Relaxed structures from a DFT study of these cases:
- a 2-atom Cu cluster on Mo(110), with half a layer of O in threefold hollows (2×1)
- a single Cu adatom on Mo(110), with half a layer of O in threefold hollows (2×1)
- a 3-atom Cu cluster on Mo(110), with half a layer of O in threefold hollows (2×1)
- a 4-atom Cu cluster on Mo(110), with half a layer of O in threefold hollows (2×1)
- a 5-atom Cu cluster on Mo(110), with half a layer of O in threefold hollows (2×1)
- a 6-atom Cu cluster on Mo(110), with half a layer of O in threefold hollows (2×1)

They can include metastable forms and reference structures, such as a clean host or a free molecule. Learned potentials proposed many of the starting structures, and made any amorphous part.

A clean slab (Mo64O8), relaxed in r2SCAN+rVV10 with the first 32 atoms held:
72
Lattice="10.8912 0 0 -3.6304 10.2683 0 0 0 26.3" pbc="T T F"
Mo 0.908 1.284 2
Mo 3.63 1.284 2
Mo 6.353 1.284 2
Mo 9.076 1.284 2
Mo 0 3.851 2
Mo 2.723 3.851 2
Mo 5.446 3.851 2
Mo 8.168 3.851 2
Mo -0.908 6.418 2
Mo 1.815 6.418 2
Mo 4.538 6.418 2
Mo 7.261 6.418 2
Mo -1.815 8.985 2
Mo 0.908 8.985 2
Mo 3.63 8.985 2
Mo 6.353 8.985 2
Mo 0 0 4.223
Mo 2.723 0 4.223
Mo 5.446 0 4.223
Mo 8.168 0 4.223
Mo -0.908 2.567 4.223
Mo 1.815 2.567 4.223
Mo 4.538 2.567 4.223
Mo 7.261 2.567 4.223
Mo -1.815 5.134 4.223
Mo 0.908 5.134 4.223
Mo 3.63 5.134 4.223
Mo 6.353 5.134 4.223
Mo -2.723 7.701 4.223
Mo 0 7.701 4.223
Mo 2.723 7.701 4.223
Mo 5.446 7.701 4.223
Mo 3.611 1.298 6.431
Mo 9.057 1.298 6.431
Mo 2.704 3.865 6.431
Mo 8.149 3.865 6.431
Mo 1.796 6.432 6.431
Mo 7.242 6.432 6.431
Mo 0.888 8.999 6.431
Mo 6.334 8.999 6.431
Mo 0.903 1.291 6.485
Mo 6.348 1.291 6.485
Mo -0.005 3.858 6.485
Mo 5.441 3.858 6.485
Mo -0.913 6.425 6.485
Mo 4.533 6.425 6.485
Mo -1.82 8.992 6.485
Mo 3.625 8.992 6.485
Mo 5.336 0.081 8.631
Mo 10.781 0.081 8.631
Mo 4.428 2.648 8.631
Mo 9.874 2.648 8.631
Mo 3.52 5.215 8.631
Mo 8.966 5.215 8.631
Mo 2.613 7.782 8.631
Mo 8.058 7.782 8.631
Mo 1.834 2.538 8.7
Mo 7.279 2.538 8.7
Mo 0.926 5.105 8.7
Mo 6.372 5.105 8.7
Mo 0.019 7.672 8.7
Mo 5.464 7.672 8.7
Mo -0.889 10.239 8.7
Mo 4.557 10.239 8.7
O 1.302 0.916 9.81
O 6.748 0.916 9.81
O 0.395 3.483 9.81
O 5.84 3.483 9.81
O -0.513 6.05 9.81
O 4.933 6.05 9.81
O -1.421 8.617 9.81
O 4.025 8.617 9.81

A slab (CuMo64O8), relaxed in r2SCAN+rVV10 with the first 32 atoms held:
73
Lattice="10.8912 0 0 -3.6304 10.2683 0 0 0 26.3" pbc="T T F"
Mo 0.908 1.284 2
Mo 3.63 1.284 2
Mo 6.353 1.284 2
Mo 9.076 1.284 2
Mo 0 3.851 2
Mo 2.723 3.851 2
Mo 5.446 3.851 2
Mo 8.168 3.851 2
Mo -0.908 6.418 2
Mo 1.815 6.418 2
Mo 4.538 6.418 2
Mo 7.261 6.418 2
Mo -1.815 8.985 2
Mo 0.908 8.985 2
Mo 3.63 8.985 2
Mo 6.353 8.985 2
Mo 0 0 4.223
Mo 2.723 0 4.223
Mo 5.446 0 4.223
Mo 8.168 0 4.223
Mo -0.908 2.567 4.223
Mo 1.815 2.567 4.223
Mo 4.538 2.567 4.223
Mo 7.261 2.567 4.223
Mo -1.815 5.134 4.223
Mo 0.908 5.134 4.223
Mo 3.63 5.134 4.223
Mo 6.353 5.134 4.223
Mo -2.723 7.701 4.223
Mo 0 7.701 4.223
Mo 2.723 7.701 4.223
Mo 5.446 7.701 4.223
Mo 3.612 1.299 6.42
Mo 9.06 1.298 6.437
Mo 2.701 3.861 6.421
Mo 8.149 3.872 6.442
Mo 1.798 6.431 6.425
Mo 7.246 6.433 6.449
Mo 0.893 9.003 6.428
Mo 6.333 8.996 6.429
Mo 0.9 1.291 6.485
Mo 6.351 1.289 6.482
Mo 5.434 3.849 6.464
Mo -0.015 3.864 6.487
Mo -0.908 6.427 6.488
Mo 4.528 6.423 6.479
Mo -1.805 9.004 6.46
Mo 3.63 8.985 6.486
Mo 5.339 0.082 8.626
Mo 10.79 0.061 8.642
Mo 4.423 2.644 8.615
Mo 9.865 2.669 8.632
Mo 3.515 5.22 8.616
Mo 2.623 7.778 8.631
Mo 8.059 7.842 8.625
Mo 1.832 2.534 8.696
Mo 7.268 2.535 8.702
Mo 0.92 5.109 8.69
Mo 6.337 5.073 8.7
Mo 8.965 5.198 8.691
Mo 0.019 7.674 8.688
Mo 5.471 7.669 8.72
Mo -0.891 10.24 8.687
Mo 4.556 10.234 8.7
O 1.291 0.916 9.811
O 6.751 0.906 9.812
O 5.808 3.439 9.826
O 0.406 3.48 9.81
O 4.893 6.025 9.832
O -0.466 6.051 9.832
O -1.357 8.636 9.832
O 4.028 8.617 9.823
Cu 7.514 6.34 10.596

A clean slab (Mo64O8), relaxed in RPBE with the first 32 atoms held:
72
Lattice="10.8912 0 0 -3.6304 10.2683 0 0 0 26.3" pbc="T T F"
Mo 0.908 1.284 2
Mo 3.63 1.284 2
Mo 6.353 1.284 2
Mo 9.076 1.284 2
Mo 0 3.851 2
Mo 2.723 3.851 2
Mo 5.446 3.851 2
Mo 8.168 3.851 2
Mo -0.908 6.418 2
Mo 1.815 6.418 2
Mo 4.538 6.418 2
Mo 7.261 6.418 2
Mo -1.815 8.985 2
Mo 0.908 8.985 2
Mo 3.63 8.985 2
Mo 6.353 8.985 2
Mo 0 0 4.223
Mo 2.723 0 4.223
Mo 5.446 0 4.223
Mo 8.168 0 4.223
Mo -0.908 2.567 4.223
Mo 1.815 2.567 4.223
Mo 4.538 2.567 4.223
Mo 7.261 2.567 4.223
Mo -1.815 5.134 4.223
Mo 0.908 5.134 4.223
Mo 3.63 5.134 4.223
Mo 6.353 5.134 4.223
Mo -2.723 7.701 4.223
Mo 0 7.701 4.223
Mo 2.723 7.701 4.223
Mo 5.446 7.701 4.223
Mo 0.903 1.291 6.53
Mo 3.609 1.299 6.471
Mo 6.348 1.291 6.53
Mo 9.055 1.299 6.471
Mo -0.005 3.858 6.53
Mo 2.701 3.866 6.471
Mo 5.441 3.858 6.53
Mo 8.147 3.866 6.471
Mo -0.912 6.425 6.53
Mo 1.794 6.433 6.471
Mo 4.533 6.425 6.53
Mo 7.24 6.433 6.471
Mo -1.82 8.992 6.53
Mo 0.886 9 6.471
Mo 3.625 8.992 6.53
Mo 6.332 9 6.471
Mo 5.332 0.088 8.706
Mo 10.777 0.088 8.706
Mo 4.424 2.655 8.706
Mo 9.87 2.655 8.706
Mo 3.517 5.222 8.706
Mo 8.962 5.222 8.706
Mo 2.609 7.789 8.706
Mo 8.055 7.789 8.706
Mo 1.822 2.546 8.777
Mo 7.267 2.546 8.777
Mo 0.914 5.113 8.777
Mo 6.36 5.113 8.777
Mo 0.006 7.68 8.777
Mo 5.452 7.68 8.777
Mo -0.901 10.247 8.777
Mo 4.545 10.247 8.777
O 1.302 0.92 9.926
O 6.747 0.92 9.926
O 0.394 3.487 9.926
O 5.84 3.487 9.926
O -0.514 6.054 9.926
O 4.932 6.054 9.926
O -1.421 8.622 9.926
O 4.024 8.622 9.926

A slab (CuMo64O8), relaxed in RPBE with the first 32 atoms held:
73
Lattice="10.8912 0 0 -3.6304 10.2683 0 0 0 26.3" pbc="T T F"
Mo 0.908 1.284 2
Mo 3.63 1.284 2
Mo 6.353 1.284 2
Mo 9.076 1.284 2
Mo 0 3.851 2
Mo 2.723 3.851 2
Mo 5.446 3.851 2
Mo 8.168 3.851 2
Mo -0.908 6.418 2
Mo 1.815 6.418 2
Mo 4.538 6.418 2
Mo 7.261 6.418 2
Mo -1.815 8.985 2
Mo 0.908 8.985 2
Mo 3.63 8.985 2
Mo 6.353 8.985 2
Mo 0 0 4.223
Mo 2.723 0 4.223
Mo 5.446 0 4.223
Mo 8.168 0 4.223
Mo -0.908 2.567 4.223
Mo 1.815 2.567 4.223
Mo 4.538 2.567 4.223
Mo 7.261 2.567 4.223
Mo -1.815 5.134 4.223
Mo 0.908 5.134 4.223
Mo 3.63 5.134 4.223
Mo 6.353 5.134 4.223
Mo -2.723 7.701 4.223
Mo 0 7.701 4.223
Mo 2.723 7.701 4.223
Mo 5.446 7.701 4.223
Mo 0.9 1.288 6.53
Mo 3.609 1.299 6.457
Mo 6.35 1.289 6.526
Mo 9.057 1.299 6.478
Mo 5.435 3.85 6.508
Mo -0.016 3.863 6.532
Mo 2.699 3.86 6.458
Mo 8.145 3.874 6.485
Mo -0.908 6.425 6.533
Mo 1.795 6.432 6.464
Mo 4.532 6.422 6.523
Mo 7.244 6.433 6.493
Mo -1.807 8.999 6.507
Mo 0.89 9.005 6.466
Mo 3.631 8.984 6.531
Mo 6.333 8.996 6.472
Mo 5.335 0.091 8.7
Mo 10.783 0.069 8.716
Mo 4.421 2.657 8.688
Mo 9.863 2.671 8.709
Mo 3.511 5.224 8.687
Mo 2.616 7.79 8.702
Mo 8.053 7.829 8.716
Mo 1.821 2.539 8.77
Mo 7.256 2.546 8.781
Mo 0.913 5.114 8.765
Mo 6.331 5.094 8.792
Mo 8.971 5.208 8.771
Mo 0.011 7.683 8.764
Mo 5.456 7.679 8.799
Mo -0.902 10.245 8.763
Mo 4.544 10.246 8.778
O 1.294 0.918 9.923
O 6.75 0.913 9.927
O 5.804 3.445 9.942
O 0.408 3.483 9.925
O 4.875 6.031 9.943
O -1.353 8.643 9.948
O 4.026 8.626 9.937
O -0.448 6.059 9.951
Cu 7.577 6.289 10.785

A clean slab (Mo64O8), relaxed in PBEsol with the first 32 atoms held:
72
Lattice="10.8912 0 0 -3.6304 10.2683 0 0 0 26.3" pbc="T T F"
Mo 0.908 1.284 2
Mo 3.63 1.284 2
Mo 6.353 1.284 2
Mo 9.076 1.284 2
Mo 0 3.851 2
Mo 2.723 3.851 2
Mo 5.446 3.851 2
Mo 8.168 3.851 2
Mo -0.908 6.418 2
Mo 1.815 6.418 2
Mo 4.538 6.418 2
Mo 7.261 6.418 2
Mo -1.815 8.985 2
Mo 0.908 8.985 2
Mo 3.63 8.985 2
Mo 6.353 8.985 2
Mo 0 0 4.223
Mo 2.723 0 4.223
Mo 5.446 0 4.223
Mo 8.168 0 4.223
Mo -0.908 2.567 4.223
Mo 1.815 2.567 4.223
Mo 4.538 2.567 4.223
Mo 7.261 2.567 4.223
Mo -1.815 5.134 4.223
Mo 0.908 5.134 4.223
Mo 3.63 5.134 4.223
Mo 6.353 5.134 4.223
Mo -2.723 7.701 4.223
Mo 0 7.701 4.223
Mo 2.723 7.701 4.223
Mo 5.446 7.701 4.223
Mo 3.611 1.299 6.411
Mo 9.057 1.299 6.411
Mo 2.704 3.866 6.411
Mo 8.149 3.866 6.411
Mo 1.796 6.433 6.411
Mo 7.242 6.433 6.411
Mo 0.889 9 6.411
Mo 6.334 9 6.411
Mo 0.9 1.293 6.461
Mo 6.346 1.293 6.461
Mo -0.007 3.86 6.461
Mo 5.438 3.86 6.461
Mo -0.915 6.427 6.461
Mo 4.531 6.427 6.461
Mo -1.822 8.994 6.461
Mo 3.623 8.994 6.461
Mo 5.341 0.091 8.59
Mo 10.787 0.091 8.59
Mo 4.434 2.658 8.59
Mo 9.879 2.658 8.59
Mo 3.526 5.225 8.59
Mo 8.972 5.225 8.59
Mo 2.619 7.792 8.59
Mo 8.064 7.792 8.59
Mo 1.822 2.547 8.652
Mo 7.268 2.547 8.652
Mo 0.915 5.114 8.652
Mo 6.36 5.114 8.652
Mo 0.007 7.681 8.652
Mo 5.453 7.681 8.652
Mo -0.901 10.248 8.652
Mo 4.545 10.248 8.652
O 1.313 0.919 9.766
O 6.759 0.919 9.766
O 0.406 3.486 9.766
O 5.851 3.486 9.766
O -0.502 6.053 9.766
O 4.944 6.053 9.766
O -1.41 8.621 9.766
O 4.036 8.621 9.766

A slab (CuMo64O8), relaxed in PBEsol with the first 32 atoms held:
73
Lattice="10.8912 0 0 -3.6304 10.2683 0 0 0 26.3" pbc="T T F"
Mo 0.908 1.284 2
Mo 3.63 1.284 2
Mo 6.353 1.284 2
Mo 9.076 1.284 2
Mo 0 3.851 2
Mo 2.723 3.851 2
Mo 5.446 3.851 2
Mo 8.168 3.851 2
Mo -0.908 6.418 2
Mo 1.815 6.418 2
Mo 4.538 6.418 2
Mo 7.261 6.418 2
Mo -1.815 8.985 2
Mo 0.908 8.985 2
Mo 3.63 8.985 2
Mo 6.353 8.985 2
Mo 0 0 4.223
Mo 2.723 0 4.223
Mo 5.446 0 4.223
Mo 8.168 0 4.223
Mo -0.908 2.567 4.223
Mo 1.815 2.567 4.223
Mo 4.538 2.567 4.223
Mo 7.261 2.567 4.223
Mo -1.815 5.134 4.223
Mo 0.908 5.134 4.223
Mo 3.63 5.134 4.223
Mo 6.353 5.134 4.223
Mo -2.723 7.701 4.223
Mo 0 7.701 4.223
Mo 2.723 7.701 4.223
Mo 5.446 7.701 4.223
Mo 3.611 1.3 6.399
Mo 9.059 1.299 6.418
Mo 5.431 3.849 6.439
Mo 2.7 3.861 6.402
Mo 8.146 3.873 6.421
Mo 1.796 6.432 6.405
Mo 7.245 6.434 6.431
Mo -1.807 9.006 6.434
Mo 0.892 9.005 6.409
Mo 6.332 8.997 6.41
Mo 0.896 1.293 6.462
Mo 6.348 1.29 6.458
Mo -0.019 3.866 6.464
Mo -0.911 6.428 6.464
Mo 4.527 6.425 6.457
Mo 3.628 8.985 6.463
Mo 5.344 0.092 8.584
Mo 10.793 0.074 8.601
Mo 1.82 2.542 8.647
Mo 4.428 2.655 8.573
Mo 9.87 2.679 8.593
Mo 0.908 5.117 8.643
Mo 3.517 5.229 8.575
Mo 8.972 5.209 8.647
Mo 0.009 7.683 8.641
Mo 2.627 7.789 8.589
Mo 8.068 7.858 8.587
Mo -0.904 10.249 8.637
Mo 7.256 2.541 8.654
Mo 6.319 5.079 8.653
Mo 5.461 7.675 8.676
Mo 4.545 10.242 8.654
O 1.304 0.92 9.766
O 6.761 0.907 9.768
O 5.819 3.438 9.782
O 0.417 3.484 9.767
O 4.898 6.025 9.789
O -0.459 6.054 9.787
O -1.343 8.644 9.788
O 4.038 8.618 9.778
Cu 7.519 6.338 10.521

A slab (Cu2Mo64O8), relaxed in r2SCAN+rVV10 with the first 32 atoms held:
74
Lattice="10.8912 0 0 -3.6304 10.2683 0 0 0 26.3" pbc="T T F"
Mo 0.908 1.284 2
Mo 3.63 1.284 2
Mo 6.353 1.284 2
Mo 9.076 1.284 2
Mo 0 3.851 2
Mo 2.723 3.851 2
Mo 5.446 3.851 2
Mo 8.168 3.851 2
Mo -0.908 6.418 2
Mo 1.815 6.418 2
Mo 4.538 6.418 2
Mo 7.261 6.418 2
Mo -1.815 8.985 2
Mo 0.908 8.985 2
Mo 3.63 8.985 2
Mo 6.353 8.985 2
Mo 0 0 4.223
Mo 2.723 0 4.223
Mo 5.446 0 4.223
Mo 8.168 0 4.223
Mo -0.908 2.567 4.223
Mo 1.815 2.567 4.223
Mo 4.538 2.567 4.223
Mo 7.261 2.567 4.223
Mo -1.815 5.134 4.223
Mo 0.908 5.134 4.223
Mo 3.63 5.134 4.223
Mo 6.353 5.134 4.223
Mo -2.723 7.701 4.223
Mo 0 7.701 4.223
Mo 2.723 7.701 4.223
Mo 5.446 7.701 4.223
Mo 3.609 1.297 6.416
Mo 9.059 1.302 6.444
Mo 2.7 3.859 6.416
Mo 1.802 6.434 6.421
Mo 7.244 6.43 6.446
Mo 0.893 9.005 6.416
Mo 6.333 8.998 6.431
Mo 0.89 1.296 6.488
Mo 6.344 1.28 6.462
Mo 5.434 3.846 6.464
Mo -0.013 3.866 6.493
Mo 8.155 3.871 6.456
Mo -0.896 6.438 6.464
Mo 4.536 6.415 6.481
Mo -1.808 9.006 6.459
Mo 3.63 8.983 6.481
Mo 5.336 0.073 8.612
Mo 10.777 0.085 8.643
Mo 4.415 2.641 8.6
Mo 3.524 5.217 8.614
Mo 2.634 7.775 8.622
Mo 8.073 7.821 8.618
Mo 1.821 2.54 8.685
Mo 7.243 2.493 8.691
Mo 9.858 2.653 8.698
Mo 0.928 5.11 8.681
Mo 6.34 5.074 8.718
Mo 8.989 5.265 8.687
Mo 0.018 7.68 8.67
Mo 5.484 7.658 8.728
Mo -0.897 10.24 8.683
Mo 4.553 10.223 8.7
O 1.3 0.915 9.811
O 6.727 0.859 9.819
O 5.79 3.399 9.835
O 0.435 3.483 9.831
O 4.901 6.021 9.841
O -0.389 6.084 9.847
O -1.373 8.631 9.822
O 4.033 8.601 9.821
Cu 8.232 3.907 10.628
Cu 7.56 6.276 10.646

A slab (Cu2Mo64O8), relaxed in r2SCAN+rVV10 with the first 32 atoms held:
74
Lattice="10.8912 0 0 -3.6304 10.2683 0 0 0 26.3" pbc="T T F"
Mo 0.908 1.284 2
Mo 3.63 1.284 2
Mo 6.353 1.284 2
Mo 9.076 1.284 2
Mo 0 3.851 2
Mo 2.723 3.851 2
Mo 5.446 3.851 2
Mo 8.168 3.851 2
Mo -0.908 6.418 2
Mo 1.815 6.418 2
Mo 4.538 6.418 2
Mo 7.261 6.418 2
Mo -1.815 8.985 2
Mo 0.908 8.985 2
Mo 3.63 8.985 2
Mo 6.353 8.985 2
Mo 0 0 4.223
Mo 2.723 0 4.223
Mo 5.446 0 4.223
Mo 8.168 0 4.223
Mo -0.908 2.567 4.223
Mo 1.815 2.567 4.223
Mo 4.538 2.567 4.223
Mo 7.261 2.567 4.223
Mo -1.815 5.134 4.223
Mo 0.908 5.134 4.223
Mo 3.63 5.134 4.223
Mo 6.353 5.134 4.223
Mo -2.723 7.701 4.223
Mo 0 7.701 4.223
Mo 2.723 7.701 4.223
Mo 5.446 7.701 4.223
Mo 9.072 1.28 6.411
Mo 2.719 3.849 6.447
Mo 8.172 3.855 6.412
Mo 1.81 6.416 6.444
Mo 7.262 6.421 6.405
Mo 0.914 8.986 6.438
Mo 6.352 8.98 6.407
Mo 0.882 1.273 6.47
Mo 3.634 1.284 6.453
Mo 6.364 1.289 6.493
Mo -0.01 3.846 6.491
Mo 5.471 3.862 6.467
Mo -0.916 6.412 6.488
Mo 4.56 6.43 6.461
Mo -1.836 8.972 6.46
Mo 3.638 8.991 6.486
Mo 3.583 5.218 8.632
Mo -0.851 10.172 8.625
Mo 5.36 0.03 8.697
Mo 10.829 0.076 8.658
Mo 1.864 2.499 8.679
Mo 7.327 2.498 8.669
Mo 9.918 2.636 8.669
Mo 4.486 2.658 8.671
Mo 1.001 5.089 8.691
Mo 6.42 5.063 8.657
Mo 9.023 5.209 8.672
Mo 5.509 7.633 8.663
Mo 0.069 7.669 8.662
Mo 2.65 7.748 8.655
Mo 8.107 7.772 8.663
Mo 4.592 10.199 8.67
O 6.814 0.87 9.816
O 0.388 1.678 9.831
O 5.975 3.461 9.83
O -0.466 4.264 9.815
O 5.022 6.019 9.81
O -1.343 6.832 9.806
O 4.075 8.573 9.803
O -2.304 9.385 9.809
Cu 3.543 1.366 10.595
Cu 2.828 3.757 10.612

A slab (Cu2Mo64O8), relaxed in RPBE with the first 32 atoms held:
74
Lattice="10.8912 0 0 -3.6304 10.2683 0 0 0 26.3" pbc="T T F"
Mo 0.908 1.284 2
Mo 3.63 1.284 2
Mo 6.353 1.284 2
Mo 9.076 1.284 2
Mo 0 3.851 2
Mo 2.723 3.851 2
Mo 5.446 3.851 2
Mo 8.168 3.851 2
Mo -0.908 6.418 2
Mo 1.815 6.418 2
Mo 4.538 6.418 2
Mo 7.261 6.418 2
Mo -1.815 8.985 2
Mo 0.908 8.985 2
Mo 3.63 8.985 2
Mo 6.353 8.985 2
Mo 0 0 4.223
Mo 2.723 0 4.223
Mo 5.446 0 4.223
Mo 8.168 0 4.223
Mo -0.908 2.567 4.223
Mo 1.815 2.567 4.223
Mo 4.538 2.567 4.223
Mo 7.261 2.567 4.223
Mo -1.815 5.134 4.223
Mo 0.908 5.134 4.223
Mo 3.63 5.134 4.223
Mo 6.353 5.134 4.223
Mo -2.723 7.701 4.223
Mo 0 7.701 4.223
Mo 2.723 7.701 4.223
Mo 5.446 7.701 4.223
Mo 0.889 1.294 6.534
Mo 3.607 1.297 6.45
Mo 6.346 1.283 6.508
Mo 9.054 1.303 6.489
Mo 5.436 3.848 6.509
Mo -0.014 3.865 6.539
Mo 2.699 3.86 6.452
Mo 8.152 3.872 6.507
Mo -0.9 6.432 6.515
Mo 1.798 6.436 6.459
Mo 4.537 6.416 6.526
Mo 7.244 6.429 6.493
Mo -1.811 9 6.507
Mo 0.889 9.006 6.453
Mo 3.63 8.985 6.527
Mo 6.333 8.999 6.477
Mo 5.334 0.09 8.686
Mo 10.773 0.089 8.721
Mo 4.414 2.65 8.67
Mo 3.514 5.225 8.685
Mo 0.009 7.682 8.747
Mo 2.626 7.791 8.694
Mo 8.064 7.811 8.708
Mo 1.817 2.542 8.76
Mo 7.237 2.519 8.788
Mo 9.867 2.65 8.78
Mo 0.921 5.113 8.757
Mo 6.33 5.093 8.809
Mo 8.977 5.253 8.785
Mo 5.466 7.671 8.809
Mo -0.906 10.241 8.758
Mo 4.54 10.238 8.782
O 1.307 0.914 9.925
O 6.724 0.871 9.939
O 5.768 3.414 9.946
O 0.455 3.487 9.95
O -1.368 8.634 9.937
O 4.03 8.612 9.938
O 4.88 6.03 9.952
O -0.37 6.092 9.967
Cu 8.378 3.823 10.831
Cu 7.608 6.235 10.842

A slab (Cu2Mo64O8), relaxed in PBEsol with the first 32 atoms held:
74
Lattice="10.8912 0 0 -3.6304 10.2683 0 0 0 26.3" pbc="T T F"
Mo 0.908 1.284 2
Mo 3.63 1.284 2
Mo 6.353 1.284 2
Mo 9.076 1.284 2
Mo 0 3.851 2
Mo 2.723 3.851 2
Mo 5.446 3.851 2
Mo 8.168 3.851 2
Mo -0.908 6.418 2
Mo 1.815 6.418 2
Mo 4.538 6.418 2
Mo 7.261 6.418 2
Mo -1.815 8.985 2
Mo 0.908 8.985 2
Mo 3.63 8.985 2
Mo 6.353 8.985 2
Mo 0 0 4.223
Mo 2.723 0 4.223
Mo 5.446 0 4.223
Mo 8.168 0 4.223
Mo -0.908 2.567 4.223
Mo 1.815 2.567 4.223
Mo 4.538 2.567 4.223
Mo 7.261 2.567 4.223
Mo -1.815 5.134 4.223
Mo 0.908 5.134 4.223
Mo 3.63 5.134 4.223
Mo 6.353 5.134 4.223
Mo -2.723 7.701 4.223
Mo 0 7.701 4.223
Mo 2.723 7.701 4.223
Mo 5.446 7.701 4.223
Mo 3.606 1.299 6.396
Mo 6.341 1.28 6.438
Mo 9.056 1.303 6.427
Mo 5.432 3.848 6.442
Mo 2.699 3.86 6.396
Mo 8.152 3.872 6.44
Mo -0.899 6.44 6.44
Mo 1.801 6.436 6.403
Mo 7.243 6.431 6.431
Mo -1.812 9.009 6.436
Mo 0.892 9.007 6.398
Mo 6.333 9 6.416
Mo 0.885 1.299 6.466
Mo -0.018 3.867 6.472
Mo 4.534 6.417 6.461
Mo 3.628 8.984 6.46
Mo 5.341 0.085 8.571
Mo 10.78 0.099 8.606
Mo 1.811 2.546 8.642
Mo 7.225 2.495 8.648
Mo 4.416 2.65 8.561
Mo 0.917 5.115 8.639
Mo 3.523 5.226 8.575
Mo 8.997 5.285 8.64
Mo 0.008 7.687 8.625
Mo 2.637 7.788 8.583
Mo 8.08 7.841 8.584
Mo -0.909 10.248 8.636
Mo 9.863 2.661 8.66
Mo 6.321 5.072 8.675
Mo 5.476 7.661 8.689
Mo 4.544 10.226 8.657
O 1.314 0.92 9.77
O 6.739 0.857 9.779
O 5.794 3.396 9.796
O 0.443 3.487 9.789
O 4.904 6.02 9.799
O -0.379 6.09 9.805
O -1.354 8.64 9.782
O 4.043 8.6 9.78
Cu 8.247 3.908 10.555
Cu 7.562 6.278 10.575

A slab (Cu3Mo64O8), relaxed in r2SCAN+rVV10 with the first 32 atoms held:
75
Lattice="10.8912 0 0 -3.6304 10.2683 0 0 0 26.3" pbc="T T F"
Mo 0.908 1.284 2
Mo 3.63 1.284 2
Mo 6.353 1.284 2
Mo 9.076 1.284 2
Mo 0 3.851 2
Mo 2.723 3.851 2
Mo 5.446 3.851 2
Mo 8.168 3.851 2
Mo -0.908 6.418 2
Mo 1.815 6.418 2
Mo 4.538 6.418 2
Mo 7.261 6.418 2
Mo -1.815 8.985 2
Mo 0.908 8.985 2
Mo 3.63 8.985 2
Mo 6.353 8.985 2
Mo 0 0 4.223
Mo 2.723 0 4.223
Mo 5.446 0 4.223
Mo 8.168 0 4.223
Mo -0.908 2.567 4.223
Mo 1.815 2.567 4.223
Mo 4.538 2.567 4.223
Mo 7.261 2.567 4.223
Mo -1.815 5.134 4.223
Mo 0.908 5.134 4.223
Mo 3.63 5.134 4.223
Mo 6.353 5.134 4.223
Mo -2.723 7.701 4.223
Mo 0 7.701 4.223
Mo 2.723 7.701 4.223
Mo 5.446 7.701 4.223
Mo 9.066 1.306 6.415
Mo 8.151 3.87 6.415
Mo 7.239 6.428 6.413
Mo 6.339 8.998 6.415
Mo 0.906 1.283 6.487
Mo 3.616 1.299 6.46
Mo 6.359 1.308 6.471
Mo -0.006 3.846 6.47
Mo 2.704 3.871 6.45
Mo 5.438 3.877 6.474
Mo -0.918 6.414 6.47
Mo 1.805 6.438 6.471
Mo 4.519 6.436 6.507
Mo -1.822 8.977 6.47
Mo 0.893 9.004 6.464
Mo 3.631 9.014 6.475
Mo 10.791 0.085 8.623
Mo 9.886 2.647 8.621
Mo 4.426 2.714 8.642
Mo 8.957 5.211 8.612
Mo 8.054 7.782 8.604
Mo 5.368 0.106 8.69
Mo 1.852 2.506 8.745
Mo 7.282 2.533 8.68
Mo 0.899 5.042 8.711
Mo 6.364 5.097 8.691
Mo 3.507 5.205 8.732
Mo -0.012 7.625 8.727
Mo 5.471 7.663 8.693
Mo 2.632 7.857 8.697
Mo -0.907 10.191 8.74
Mo 4.566 10.238 8.674
O 6.862 0.942 9.849
O 0.37 3.421 9.844
O 5.895 3.491 9.839
O 4.962 6.05 9.845
O 1.268 0.872 9.853
O -0.563 5.954 9.85
O -1.474 8.53 9.853
O 4.154 8.645 9.86
Cu 1.813 6.547 10.622
Cu 3.991 1.066 10.657
Cu 1.093 8.941 10.695

A slab (Cu3Mo64O8), relaxed in r2SCAN+rVV10 with the first 32 atoms held:
75
Lattice="10.8912 0 0 -3.6304 10.2683 0 0 0 26.3" pbc="T T F"
Mo 0.908 1.284 2
Mo 3.63 1.284 2
Mo 6.353 1.284 2
Mo 9.076 1.284 2
Mo 0 3.851 2
Mo 2.723 3.851 2
Mo 5.446 3.851 2
Mo 8.168 3.851 2
Mo -0.908 6.418 2
Mo 1.815 6.418 2
Mo 4.538 6.418 2
Mo 7.261 6.418 2
Mo -1.815 8.985 2
Mo 0.908 8.985 2
Mo 3.63 8.985 2
Mo 6.353 8.985 2
Mo 0 0 4.223
Mo 2.723 0 4.223
Mo 5.446 0 4.223
Mo 8.168 0 4.223
Mo -0.908 2.567 4.223
Mo 1.815 2.567 4.223
Mo 4.538 2.567 4.223
Mo 7.261 2.567 4.223
Mo -1.815 5.134 4.223
Mo 0.908 5.134 4.223
Mo 3.63 5.134 4.223
Mo 6.353 5.134 4.223
Mo -2.723 7.701 4.223
Mo 0 7.701 4.223
Mo 2.723 7.701 4.223
Mo 5.446 7.701 4.223
Mo 3.617 1.31 6.437
Mo 9.061 1.3 6.422
Mo 2.718 3.864 6.448
Mo 8.158 3.876 6.418
Mo 1.798 6.437 6.445
Mo 7.239 6.439 6.425
Mo 0.903 8.994 6.448
Mo 6.33 8.998 6.432
Mo 0.897 1.282 6.475
Mo 6.361 1.309 6.475
Mo -0.003 3.855 6.483
Mo 5.451 3.869 6.484
Mo -0.916 6.416 6.47
Mo 4.521 6.435 6.495
Mo -1.822 8.982 6.468
Mo 3.617 8.998 6.512
Mo 5.327 0.118 8.625
Mo 10.762 0.111 8.633
Mo 9.894 2.646 8.63
Mo 3.503 5.222 8.633
Mo 8.96 5.221 8.623
Mo 8.043 7.769 8.618
Mo -0.934 10.187 8.646
Mo 1.84 2.523 8.707
Mo 7.29 2.548 8.66
Mo 4.43 2.613 8.726
Mo 0.933 5.08 8.714
Mo 6.368 5.081 8.699
Mo 0 7.614 8.707
Mo 5.463 7.66 8.712
Mo 2.599 7.773 8.729
Mo 4.584 10.232 8.716
O 0.399 3.46 9.83
O -0.534 5.996 9.829
O 4.937 6.038 9.815
O -1.448 8.543 9.844
O 1.353 0.874 9.91
O 5.904 3.49 9.87
O 4.044 8.612 9.852
O 7.021 0.996 9.967
Cu 0.717 9.278 10.656
Cu 3.123 1.304 10.789
Cu 5.384 1.197 10.99
